Relaxed structures: Re(0001) on MgGa2O4(001) (spinel structure)

The metal film is strained to fit the substrate, and the learned potential PET-MAD placed it. DFT then relaxed the substrate's upper half and the film's two nearest planes, with the rest of the film rigid.

The substrate's slab alone (32 Ga, 16 Mg and 64 O atoms), relaxed in r2SCAN+rVV10:
112
Lattice="5.8832 5.8832 0 -11.7663 11.7663 0 0 0 26.5406" pbc="T T F"
O 0.004 2.979 5.5
O 0.004 5.614 5.52
O -5.88 8.862 5.5
O -0.006 9.092 5.522
O -5.879 11.498 5.52
O -0.005 11.727 5.5
O -5.889 14.975 5.522
O -5.889 17.61 5.5
O -2.819 3.093 5.712
O 2.822 3.097 5.731
O -3.066 5.73 5.709
O 3.059 5.731 5.735
O -8.702 8.976 5.712
O -3.061 8.98 5.731
O -8.949 11.613 5.709
O -2.824 11.614 5.735
Mg -1.439 1.466 5.757
Mg 1.44 1.476 5.753
Ga -1.409 4.402 5.764
Ga 1.422 4.412 5.784
Mg -7.322 7.349 5.757
Mg -4.443 7.359 5.753
Ga -7.292 10.286 5.764
Ga -4.461 10.296 5.784
Ga -1.426 10.294 5.784
Ga 1.407 10.305 5.764
Ga -7.309 16.177 5.784
Ga -4.476 16.188 5.764
Mg -0.001 7.354 6.497
Mg -5.885 13.237 6.497
O -4.273 4.397 7.688
O -1.611 4.428 7.688
O 1.621 4.428 7.715
O 4.261 4.395 7.716
O -10.156 10.281 7.688
O -7.494 10.312 7.688
O -4.262 10.312 7.715
O -1.622 10.278 7.716
Ga -2.906 5.873 7.773
Ga 2.908 5.879 7.814
O -4.199 7.348 7.779
O -1.558 7.348 7.798
O 1.556 7.36 7.799
O 4.197 7.361 7.781
Ga -2.91 8.829 7.816
Ga 2.905 8.835 7.774
Ga -8.789 11.757 7.773
Ga -2.975 11.763 7.814
O -10.082 13.231 7.779
O -7.441 13.232 7.798
O -4.327 13.243 7.799
O -1.686 13.244 7.781
Ga -8.793 14.712 7.816
Ga -2.978 14.718 7.774
Mg 0 4.412 8.787
Mg -5.883 10.296 8.787
Mg 0 10.296 8.787
Mg -5.883 16.179 8.787
Ga -1.467 1.504 9.755
O -2.935 5.97 9.774
O 2.935 6.099 9.793
Ga -4.417 7.321 9.757
Ga -1.461 7.318 9.798
Ga -7.35 7.388 9.755
Ga 1.46 7.39 9.798
O -2.936 8.61 9.794
O 2.935 8.739 9.774
O -8.819 11.853 9.774
O -2.948 11.982 9.793
Ga -10.3 13.204 9.757
Ga -7.344 13.202 9.798
Ga -4.423 13.273 9.798
O -8.819 14.493 9.794
O -2.948 14.622 9.774
O 0.015 0.151 9.858
O -0.016 2.79 9.859
O -5.868 6.034 9.858
O -0.016 6.023 9.886
O -5.899 8.673 9.859
O 0.015 8.685 9.886
O -5.9 11.906 9.886
O -5.868 14.568 9.886
Mg -2.942 4.412 11.073
Mg -8.825 10.296 11.073
O -1.318 1.354 11.842
O 1.317 1.589 11.843
Ga -0.002 2.989 11.79
Mg 2.936 2.972 11.819
Ga 0.009 5.821 11.811
Mg 2.946 5.853 11.819
O -7.201 7.237 11.842
O -4.566 7.472 11.843
Ga -5.885 8.872 11.79
Mg -2.947 8.855 11.819
Ga -0.009 8.887 11.81
Ga -5.874 11.705 11.811
Mg -2.937 11.736 11.819
Ga 0.001 11.72 11.79
Ga -5.892 14.77 11.81
Ga -5.882 17.603 11.79
O 1.319 7.231 11.864
O -1.319 7.479 11.863
O -4.565 13.114 11.864
O -7.202 13.362 11.863
O -1.205 4.409 12.05
O 1.432 4.408 12.072
O -7.088 10.292 12.05
O -4.452 10.291 12.072
O -1.433 10.301 12.072
O 1.203 10.301 12.05
O -7.316 16.184 12.072
O -4.68 16.184 12.05

The strained film alone (84 Re atoms), relaxed in r2SCAN+rVV10:
84
Lattice="5.8832 5.8832 0 -11.7663 11.7663 0 0 0 26.5406" pbc="T T F"
Re -0.065 2.51 14.396
Re -2.866 3.07 14.396
Re 1.896 4.471 14.396
Re -0.905 5.031 14.396
Re -3.707 5.591 14.396
Re 3.857 6.432 14.396
Re 1.056 6.992 14.396
Re -1.746 7.552 14.396
Re -4.547 8.113 14.396
Re -7.349 8.673 14.396
Re 0.215 9.514 14.396
Re -2.586 10.074 14.396
Re -5.388 10.634 14.396
Re -8.189 11.194 14.396
Re -10.991 11.755 14.396
Re -0.625 12.035 14.396
Re -3.427 12.595 14.396
Re -6.228 13.156 14.396
Re -9.03 13.716 14.396
Re -4.267 15.117 14.396
Re -7.069 15.677 14.396
Re -0.462 1.011 16.487
Re 1.499 2.972 16.487
Re -1.303 3.533 16.487
Re 3.46 4.933 16.487
Re 0.658 5.494 16.487
Re -2.143 6.054 16.487
Re -4.945 6.614 16.487
Re 2.619 7.455 16.487
Re -0.182 8.015 16.487
Re -2.984 8.575 16.487
Re -5.785 9.136 16.487
Re -8.587 9.696 16.487
Re 1.779 9.976 16.487
Re -1.023 10.536 16.487
Re -3.824 11.097 16.487
Re -6.626 11.657 16.487
Re -9.427 12.217 16.487
Re -1.863 13.058 16.487
Re -4.665 13.618 16.487
Re -7.466 14.178 16.487
Re -5.505 16.139 16.487
Re -0.065 2.534 18.773
Re -2.867 3.094 18.773
Re 1.896 4.495 18.773
Re -0.906 5.055 18.773
Re -3.707 5.616 18.773
Re 3.857 6.456 18.773
Re 1.055 7.016 18.773
Re -1.746 7.577 18.773
Re -4.548 8.137 18.773
Re -7.349 8.697 18.773
Re 0.215 9.538 18.773
Re -2.587 10.098 18.773
Re -5.388 10.658 18.773
Re -8.19 11.219 18.773
Re -10.991 11.779 18.773
Re -0.625 12.059 18.773
Re -3.427 12.619 18.773
Re -6.228 13.18 18.773
Re -9.03 13.74 18.773
Re -4.268 15.141 18.773
Re -7.069 15.701 18.773
Re -0.439 1.04 20.998
Re 1.522 3.001 20.998
Re -1.279 3.561 20.998
Re -4.081 4.121 20.998
Re 3.483 4.962 20.998
Re 0.682 5.522 20.998
Re -2.12 6.082 20.998
Re -4.921 6.643 20.998
Re 2.643 7.483 20.998
Re -0.159 8.044 20.998
Re -2.96 8.604 20.998
Re -5.762 9.164 20.998
Re -8.563 9.724 20.998
Re -0.999 10.565 20.998
Re -3.801 11.125 20.998
Re -6.602 11.686 20.998
Re -9.404 12.246 20.998
Re -1.84 13.086 20.998
Re -4.641 13.647 20.998
Re -7.443 14.207 20.998
Re -5.481 16.168 20.998
